Relaxed structures: P63/mmc Ru(0001) on Pnma BaCu2S2(001)

12 cells of Ru(0001) on 2 of BaCu2S2(001), with [1-210] along [010]; the film is strained by −1.1% and −1.7% in the plane and +0.8% along its normal. The learned potential PET-MAD placed the film on the substrate, for up to three pairs of terminations. DFT then relaxed up to 6 Å on each side of the interface, with the rest of the substrate held and the rest of the film rigid, and the same atoms of each slab alone.

The interface (Ba20Cu40Ru72S40), relaxed in r2SCAN+rVV10:
172
Lattice="8.0061 0 0 0 9.1885 0 0 0 50.4" pbc="T T F"
S 3 9.13 6.649
S 7.003 9.13 6.649
Ba 0.998 2.215 6.771
Ba 5.001 2.215 6.771
Ba 0.999 7.1 8.005
Ba 5.002 7.1 8.005
S 3.006 4.504 8.146
S 7.009 4.504 8.146
Cu 3.004 0.512 8.866
Cu 7.007 0.512 8.866
Cu 1.002 3.898 9.468
Cu 5.005 3.898 9.468
S 1.002 1.521 9.605
S 5.005 1.521 9.605
S 3.004 7.747 10.335
S 7.007 7.747 10.335
Cu 3.002 5.357 10.359
Cu 7.005 5.357 10.359
Cu 1.003 8.623 11.134
Cu 5.006 8.623 11.134
S 1.002 4.799 11.671
S 5.005 4.799 11.671
Ba 3.003 2.248 11.789
Ba 7.006 2.248 11.789
Ba 3.002 6.801 13.269
Ba 7.005 6.801 13.269
S 1.001 0.178 13.366
S 5.004 0.178 13.366
Cu 1.001 4.082 13.93
Cu 5.004 4.082 13.93
Cu 3.002 0.753 14.641
Cu 7.005 0.753 14.641
S 3.002 3.15 14.676
S 7.005 3.15 14.676
S 1.001 6.039 15.512
S 5.004 6.039 15.512
Cu 1.001 8.435 15.547
Cu 5.004 8.435 15.547
Cu 3.002 5.106 16.258
Cu 7.005 5.106 16.258
S 3.002 9.011 16.823
S 7.005 9.011 16.823
Ba 1.001 2.387 16.92
Ba 5.004 2.387 16.92
Ba 1.001 6.981 18.429
Ba 5.004 6.981 18.429
S 3.002 4.416 18.526
S 7.005 4.416 18.526
Cu 3.002 0.512 19.091
Cu 7.005 0.512 19.091
S 1.001 1.445 19.836
S 5.004 1.445 19.836
Cu 1.001 3.841 19.801
Cu 5.004 3.841 19.801
Cu 3.002 5.348 20.707
Cu 7.005 5.348 20.707
S 3.002 7.744 20.672
S 7.005 7.744 20.672
Cu 1.001 8.676 21.418
Cu 5.004 8.676 21.418
S 1.001 4.772 21.983
S 5.004 4.772 21.983
Ba 3.002 2.207 22.08
Ba 7.005 2.207 22.08
Ba 3.002 6.801 23.589
Ba 7.005 6.801 23.589
S 1.001 0.178 23.686
S 5.004 0.178 23.686
Cu 1.001 4.082 24.251
Cu 5.004 4.082 24.251
Cu 3.002 0.753 24.962
Cu 7.005 0.753 24.962
S 3.002 3.15 24.997
S 7.005 3.15 24.997
S 1.001 6.039 25.832
S 5.004 6.039 25.832
Cu 1.001 8.435 25.867
Cu 5.004 8.435 25.867
Cu 7.009 5.133 26.54
Cu 2.997 5.119 26.607
S 7.049 8.97 27.031
S 3 8.959 27.09
Ba 0.954 2.429 27.257
Ba 5.027 2.521 27.251
S 7.032 4.451 28.787
Ba 0.945 6.87 28.8
Ba 5.021 6.881 28.786
S 3 4.413 28.951
Cu 3.016 0.635 29.178
S 5.369 0.74 29.614
S 1.198 1.588 30.151
Cu 7.369 0.437 30.883
Cu 1.581 3.744 30.99
Cu 4.139 4.265 31.005
Cu 6.907 4.383 31.036
Cu 5.56 2.272 31.163
Cu 1.77 8.979 31.188
Cu 4.194 9.149 31.254
S 2.914 6.862 31.381
S 6.88 7.389 31.377
Ru 1.576 5.944 33.134
Ru 1.583 1.43 33.22
Ru 0.249 3.68 33.228
Ru 2.914 3.669 33.248
Ru 5.581 3.693 33.202
Ru 4.251 5.96 33.186
Ru 6.93 5.966 33.226
Ru 0.219 8.289 33.207
Ru 5.626 8.278 33.237
Ru 4.246 1.42 33.292
Ru 6.912 1.433 33.261
Ru 2.94 8.277 33.27
Ru 0.251 2.15 35.31
Ru 2.912 2.157 35.309
Ru 5.586 2.154 35.334
Ru 6.923 4.435 35.33
Ru 1.574 4.452 35.301
Ru 4.254 4.458 35.314
Ru 0.264 6.742 35.287
Ru 2.915 6.731 35.328
Ru 5.584 6.746 35.3
Ru 1.583 9.05 35.296
Ru 4.258 9.053 35.333
Ru 6.93 9.057 35.305
Ru 1.584 1.377 37.448
Ru 0.256 3.68 37.447
Ru 5.583 3.687 37.445
Ru 1.584 5.978 37.446
Ru 4.255 5.978 37.446
Ru 6.925 5.982 37.43
Ru 2.917 8.272 37.449
Ru 4.252 1.381 37.461
Ru 6.925 1.381 37.454
Ru 2.919 3.682 37.461
Ru 0.251 8.274 37.452
Ru 5.591 8.272 37.461
Ru 0.251 2.162 39.624
Ru 2.92 2.162 39.624
Ru 5.588 2.162 39.624
Ru 1.585 4.459 39.624
Ru 4.254 4.459 39.624
Ru 6.923 4.459 39.624
Ru 0.251 6.756 39.624
Ru 2.92 6.756 39.624
Ru 5.588 6.756 39.624
Ru 1.585 9.053 39.624
Ru 4.254 9.053 39.624
Ru 6.923 9.053 39.624
Ru 1.585 1.4 41.786
Ru 4.254 1.4 41.786
Ru 6.923 1.4 41.786
Ru 0.251 3.697 41.786
Ru 2.92 3.697 41.786
Ru 5.588 3.697 41.786
Ru 1.585 5.994 41.786
Ru 4.254 5.994 41.786
Ru 6.923 5.994 41.786
Ru 0.251 8.291 41.786
Ru 2.92 8.291 41.786
Ru 5.588 8.291 41.786
Ru 0.252 2.162 43.855
Ru 2.921 2.162 43.855
Ru 5.589 2.162 43.855
Ru 1.586 4.459 43.855
Ru 4.255 4.459 43.855
Ru 6.924 4.459 43.855
Ru 0.252 6.756 43.855
Ru 2.921 6.756 43.855
Ru 5.589 6.756 43.855
Ru 1.586 9.053 43.855
Ru 4.255 9.053 43.855
Ru 6.924 9.053 43.855

The strained slab of P63/mmc Ru(0001) alone (Ru72), relaxed in r2SCAN+rVV10:
72
Lattice="8.0061 0 0 0 9.1885 0 0 0 24" pbc="T T F"
Ru 1.618 1.379 6.679
Ru 4.287 1.379 6.679
Ru 6.955 1.379 6.679
Ru 0.283 3.676 6.679
Ru 2.952 3.676 6.679
Ru 5.621 3.676 6.679
Ru 1.618 5.973 6.679
Ru 4.287 5.973 6.679
Ru 6.955 5.973 6.679
Ru 0.283 8.27 6.679
Ru 2.952 8.27 6.679
Ru 5.621 8.27 6.679
Ru 0.284 2.141 8.752
Ru 2.952 2.141 8.752
Ru 5.621 2.141 8.752
Ru 1.618 4.438 8.752
Ru 4.287 4.438 8.752
Ru 6.955 4.438 8.752
Ru 0.284 6.735 8.752
Ru 2.952 6.735 8.752
Ru 5.621 6.735 8.752
Ru 1.618 9.032 8.752
Ru 4.287 9.032 8.752
Ru 6.955 9.032 8.752
Ru 1.618 1.372 10.895
Ru 4.287 1.372 10.895
Ru 6.955 1.372 10.895
Ru 0.283 3.669 10.895
Ru 2.952 3.669 10.895
Ru 5.621 3.669 10.895
Ru 1.618 5.966 10.895
Ru 4.287 5.966 10.895
Ru 6.955 5.966 10.895
Ru 0.283 8.263 10.895
Ru 2.952 8.263 10.895
Ru 5.621 8.263 10.895
Ru 0.283 2.144 13.066
Ru 2.952 2.144 13.066
Ru 5.621 2.144 13.066
Ru 1.618 4.442 13.066
Ru 4.287 4.442 13.066
Ru 6.955 4.442 13.066
Ru 0.283 6.739 13.066
Ru 2.952 6.739 13.066
Ru 5.621 6.739 13.066
Ru 1.618 9.036 13.066
Ru 4.287 9.036 13.066
Ru 6.955 9.036 13.066
Ru 1.618 1.383 15.228
Ru 4.286 1.383 15.228
Ru 6.955 1.383 15.228
Ru 0.283 3.68 15.228
Ru 2.952 3.68 15.228
Ru 5.621 3.68 15.228
Ru 1.618 5.977 15.228
Ru 4.286 5.977 15.228
Ru 6.955 5.977 15.228
Ru 0.283 8.274 15.228
Ru 2.952 8.274 15.228
Ru 5.621 8.274 15.228
Ru 0.284 2.144 17.298
Ru 2.953 2.144 17.298
Ru 5.622 2.144 17.298
Ru 1.619 4.441 17.298
Ru 4.287 4.441 17.298
Ru 6.956 4.441 17.298
Ru 0.284 6.739 17.298
Ru 2.953 6.739 17.298
Ru 5.622 6.739 17.298
Ru 1.619 9.036 17.298
Ru 4.287 9.036 17.298
Ru 6.956 9.036 17.298

The interface (Ba20Cu40Ru72S40), relaxed in r2SCAN+rVV10:
172
Lattice="8.0061 0 0 0 9.1885 0 0 0 50.4" pbc="T T F"
S 1 0.087 6.685
S 5.003 0.087 6.685
Ba 2.999 7.014 6.69
Ba 7.002 7.014 6.69
Cu 3.001 1.103 7.032
Cu 7.004 1.103 7.032
Cu 1.006 4.193 7.548
Cu 5.009 4.193 7.548
S 3.007 3.264 7.581
S 7.011 3.264 7.581
S 0.997 6.113 8.797
S 5 6.113 8.797
Cu 0.997 8.554 8.877
Cu 5 8.554 8.877
Cu 2.999 5.127 9.539
Cu 7.002 5.127 9.539
Ba 1.001 2.31 10.096
Ba 5.004 2.31 10.096
S 3.002 9.028 10.101
S 7.005 9.028 10.101
Ba 1.001 6.981 11.657
Ba 5.004 6.981 11.657
S 3.002 4.416 11.754
S 7.005 4.416 11.754
Cu 3.002 0.512 12.318
Cu 7.005 0.512 12.318
Cu 1.001 3.841 13.029
Cu 5.004 3.841 13.029
S 1.001 1.445 13.064
S 5.004 1.445 13.064
Cu 3.002 5.348 13.935
Cu 7.005 5.348 13.935
S 3.002 7.744 13.9
S 7.005 7.744 13.9
Cu 1.001 8.676 14.646
Cu 5.004 8.676 14.646
S 1.001 4.772 15.21
S 5.004 4.772 15.21
Ba 3.002 2.207 15.307
Ba 7.005 2.207 15.307
Ba 3.002 6.801 16.817
Ba 7.005 6.801 16.817
S 1.001 0.178 16.914
S 5.004 0.178 16.914
Cu 1.001 4.082 17.479
Cu 5.004 4.082 17.479
Cu 3.002 0.753 18.189
Cu 7.005 0.753 18.189
S 3.002 3.15 18.224
S 7.005 3.15 18.224
S 1.001 6.039 19.06
S 5.004 6.039 19.06
Cu 1.001 8.435 19.095
Cu 5.004 8.435 19.095
Cu 3.002 5.106 19.806
Cu 7.005 5.106 19.806
S 3.002 9.011 20.371
S 7.005 9.011 20.371
Ba 1.001 2.387 20.468
Ba 5.004 2.387 20.468
Ba 1.001 6.981 21.977
Ba 5.004 6.981 21.977
S 3.002 4.416 22.074
S 7.005 4.416 22.074
Cu 3.002 0.512 22.639
Cu 7.005 0.512 22.639
Cu 1.001 3.841 23.35
Cu 5.004 3.841 23.35
S 1.001 1.445 23.384
S 5.004 1.445 23.384
S 3.002 7.744 24.22
S 7.005 7.744 24.22
Cu 3.002 5.348 24.255
Cu 7.005 5.348 24.255
Cu 1.001 8.676 24.966
Cu 5.004 8.676 24.966
S 1.001 4.772 25.531
S 5.004 4.772 25.531
Ba 3.002 2.207 25.628
Ba 7.005 2.207 25.628
S 0.992 0.104 27.275
S 5.011 0.104 27.276
Ba 7.003 6.763 27.324
Ba 3 6.759 27.351
Cu 0.989 4.105 27.739
Cu 5.012 4.104 27.737
Cu 7.005 0.715 28.335
Cu 3.001 0.681 28.357
S 3 3.209 28.351
S 7.004 3.173 28.402
S 0.968 5.762 29.709
S 5.024 5.757 29.706
Ba 1.048 2.326 30.36
Ba 4.954 2.328 30.359
S 3.008 8.908 30.515
Cu 5.115 7.743 30.875
Cu 0.909 7.761 30.867
S 7.004 9.149 30.888
Cu 6.998 5.343 30.952
Cu 2.995 5.935 30.971
Ru 2.987 9.116 32.987
Ru 0.299 4.496 33.132
Ru 2.987 4.483 33.15
Ru 5.674 4.495 33.132
Ru 1.651 6.753 33.144
Ru 4.323 6.755 33.145
Ru 6.988 6.779 33.14
Ru 0.298 9.097 33.096
Ru 5.676 9.096 33.098
Ru 1.674 2.221 33.242
Ru 4.299 2.221 33.241
Ru 6.99 2.214 33.182
Ru 6.99 3.739 35.2
Ru 0.32 6.04 35.213
Ru 2.986 6.034 35.246
Ru 5.653 6.04 35.212
Ru 1.662 8.334 35.174
Ru 4.311 8.335 35.174
Ru 6.99 8.342 35.199
Ru 0.314 1.435 35.264
Ru 2.987 1.428 35.26
Ru 5.659 1.436 35.265
Ru 1.66 3.743 35.255
Ru 4.313 3.743 35.254
Ru 6.989 6.814 37.347
Ru 1.649 2.214 37.376
Ru 4.324 2.214 37.376
Ru 6.989 2.215 37.376
Ru 0.313 4.513 37.368
Ru 2.987 4.516 37.377
Ru 5.66 4.513 37.368
Ru 1.649 6.817 37.358
Ru 4.323 6.817 37.358
Ru 0.326 9.096 37.353
Ru 2.986 9.094 37.367
Ru 5.647 9.096 37.353
Ru 0.318 1.441 39.537
Ru 2.987 1.441 39.537
Ru 5.655 1.441 39.537
Ru 1.652 3.738 39.537
Ru 4.321 3.738 39.537
Ru 6.99 3.738 39.537
Ru 0.318 6.035 39.537
Ru 2.987 6.035 39.537
Ru 5.655 6.035 39.537
Ru 1.652 8.332 39.537
Ru 4.321 8.332 39.537
Ru 6.99 8.332 39.537
Ru 1.652 2.203 41.699
Ru 4.321 2.203 41.699
Ru 6.989 2.203 41.699
Ru 0.318 4.5 41.699
Ru 2.986 4.5 41.699
Ru 5.655 4.5 41.699
Ru 1.652 6.797 41.699
Ru 4.321 6.797 41.699
Ru 6.989 6.797 41.699
Ru 0.318 9.094 41.699
Ru 2.986 9.094 41.699
Ru 5.655 9.094 41.699
Ru 0.319 1.441 43.768
Ru 2.987 1.441 43.768
Ru 5.656 1.441 43.768
Ru 1.653 3.738 43.768
Ru 4.322 3.738 43.768
Ru 6.99 3.738 43.768
Ru 0.319 6.035 43.768
Ru 2.987 6.035 43.768
Ru 5.656 6.035 43.768
Ru 1.653 8.332 43.768
Ru 4.322 8.332 43.768
Ru 6.99 8.332 43.768

The interface (Ba20Cu40Ru72S40), relaxed in r2SCAN+rVV10:
172
Lattice="8.0061 0 0 0 9.1885 0 0 0 51.2" pbc="T T F"
S 3.012 3.036 6.771
S 7.015 3.036 6.771
Cu 1.012 4.124 6.784
Cu 5.015 4.124 6.784
Cu 3.003 1.002 7.446
Cu 7.006 1.002 7.446
S 1.004 6.128 7.854
S 5.007 6.128 7.854
Cu 1.002 8.398 8.226
Cu 5.005 8.398 8.226
Cu 3.004 5.352 8.515
Cu 7.007 5.352 8.515
S 3.004 8.998 9.247
S 7.007 8.998 9.247
Ba 1.002 2.534 9.387
Ba 5.005 2.534 9.387
S 3.004 4.451 10.946
S 7.007 4.451 10.946
Ba 1.001 6.919 10.888
Ba 5.004 6.919 10.888
Cu 3.002 0.512 11.514
Cu 7.005 0.512 11.514
Cu 1.001 3.841 12.225
Cu 5.004 3.841 12.225
S 1.001 1.445 12.26
S 5.004 1.445 12.26
Cu 3.002 5.348 13.13
Cu 7.005 5.348 13.13
S 3.002 7.744 13.095
S 7.005 7.744 13.095
Cu 1.001 8.676 13.841
Cu 5.004 8.676 13.841
S 1.001 4.772 14.406
S 5.004 4.772 14.406
Ba 3.002 2.207 14.503
Ba 7.005 2.207 14.503
Ba 3.002 6.801 16.012
Ba 7.005 6.801 16.012
S 1.001 0.178 16.109
S 5.004 0.178 16.109
Cu 1.001 4.082 16.674
Cu 5.004 4.082 16.674
Cu 3.002 0.753 17.385
Cu 7.005 0.753 17.385
S 3.002 3.15 17.42
S 7.005 3.15 17.42
S 1.001 6.039 18.256
S 5.004 6.039 18.256
Cu 1.001 8.435 18.291
Cu 5.004 8.435 18.291
Cu 3.002 5.106 19.002
Cu 7.005 5.106 19.002
S 3.002 9.011 19.566
S 7.005 9.011 19.566
Ba 1.001 2.387 19.663
Ba 5.004 2.387 19.663
Ba 1.001 6.981 21.172
Ba 5.004 6.981 21.172
S 3.002 4.416 21.27
S 7.005 4.416 21.27
Cu 3.002 0.512 21.834
Cu 7.005 0.512 21.834
Cu 1.001 3.841 22.545
Cu 5.004 3.841 22.545
S 1.001 1.445 22.58
S 5.004 1.445 22.58
S 3.002 7.744 23.416
S 7.005 7.744 23.416
Cu 3.002 5.348 23.451
Cu 7.005 5.348 23.451
Cu 1.001 8.676 24.162
Cu 5.004 8.676 24.162
S 1.001 4.772 24.726
S 5.004 4.772 24.726
Ba 3.002 2.207 24.823
Ba 7.005 2.207 24.823
S 0.996 0.212 26.341
S 5.004 0.212 26.341
Ba 2.998 6.801 26.316
Ba 7.001 6.8 26.322
Cu 1 4.046 27.044
Cu 5 4.047 27.044
Cu 2.985 0.801 27.638
Cu 6.988 0.818 27.661
S 3 3.12 27.842
S 7.003 3.142 27.87
Cu 0.984 8.485 28.445
Cu 4.995 8.486 28.445
S 1.002 5.975 28.542
S 4.993 5.976 28.543
Cu 2.998 4.971 29.355
Cu 7.001 5.049 29.41
S 7.004 9.014 29.708
S 3.001 9.079 29.706
Ba 0.965 2.299 30.328
Ba 5.033 2.3 30.331
Ba 1.057 7.191 31.197
Ba 4.948 7.194 31.197
S 2.996 4.314 31.819
S 7 4.756 31.868
Ru 1.684 3.286 33.83
Ru 4.305 3.285 33.83
Ru 6.998 3.25 33.785
Ru 0.327 0.96 33.864
Ru 2.994 0.957 33.851
Ru 5.662 0.96 33.864
Ru 0.3 5.58 33.87
Ru 2.995 5.608 33.868
Ru 5.689 5.58 33.87
Ru 6.998 7.926 33.922
Ru 1.677 7.911 33.96
Ru 4.311 7.911 33.959
Ru 0.323 2.531 35.896
Ru 2.994 2.526 35.904
Ru 5.666 2.531 35.896
Ru 1.661 4.829 35.946
Ru 4.329 4.829 35.946
Ru 4.333 0.25 35.966
Ru 6.997 0.239 35.969
Ru 1.656 0.25 35.966
Ru 6.998 4.823 35.968
Ru 0.319 7.116 35.977
Ru 2.995 7.128 36.002
Ru 5.67 7.116 35.976
Ru 0.327 1.02 38.088
Ru 2.994 1.019 38.091
Ru 5.662 1.02 38.088
Ru 1.66 3.306 38.088
Ru 4.329 3.306 38.088
Ru 6.998 3.304 38.078
Ru 0.326 5.595 38.088
Ru 2.994 5.593 38.084
Ru 5.663 5.595 38.088
Ru 1.653 7.9 38.107
Ru 4.336 7.9 38.107
Ru 6.997 7.901 38.11
Ru 1.66 0.233 40.265
Ru 4.329 0.233 40.265
Ru 6.998 0.233 40.265
Ru 0.326 2.53 40.265
Ru 2.995 2.53 40.265
Ru 5.663 2.53 40.265
Ru 1.66 4.827 40.265
Ru 4.329 4.827 40.265
Ru 6.998 4.827 40.265
Ru 0.326 7.124 40.265
Ru 2.995 7.124 40.265
Ru 5.663 7.124 40.265
Ru 0.326 0.995 42.427
Ru 2.994 0.995 42.427
Ru 5.663 0.995 42.427
Ru 1.66 3.292 42.427
Ru 4.329 3.292 42.427
Ru 6.997 3.292 42.427
Ru 0.326 5.589 42.427
Ru 2.994 5.589 42.427
Ru 5.663 5.589 42.427
Ru 1.66 7.886 42.427
Ru 4.329 7.886 42.427
Ru 6.997 7.886 42.427
Ru 1.661 0.233 44.496
Ru 4.33 0.233 44.496
Ru 6.998 0.233 44.496
Ru 0.327 2.53 44.496
Ru 2.995 2.53 44.496
Ru 5.664 2.53 44.496
Ru 1.661 4.827 44.496
Ru 4.33 4.827 44.496
Ru 6.998 4.827 44.496
Ru 0.327 7.124 44.496
Ru 2.995 7.124 44.496
Ru 5.664 7.124 44.496
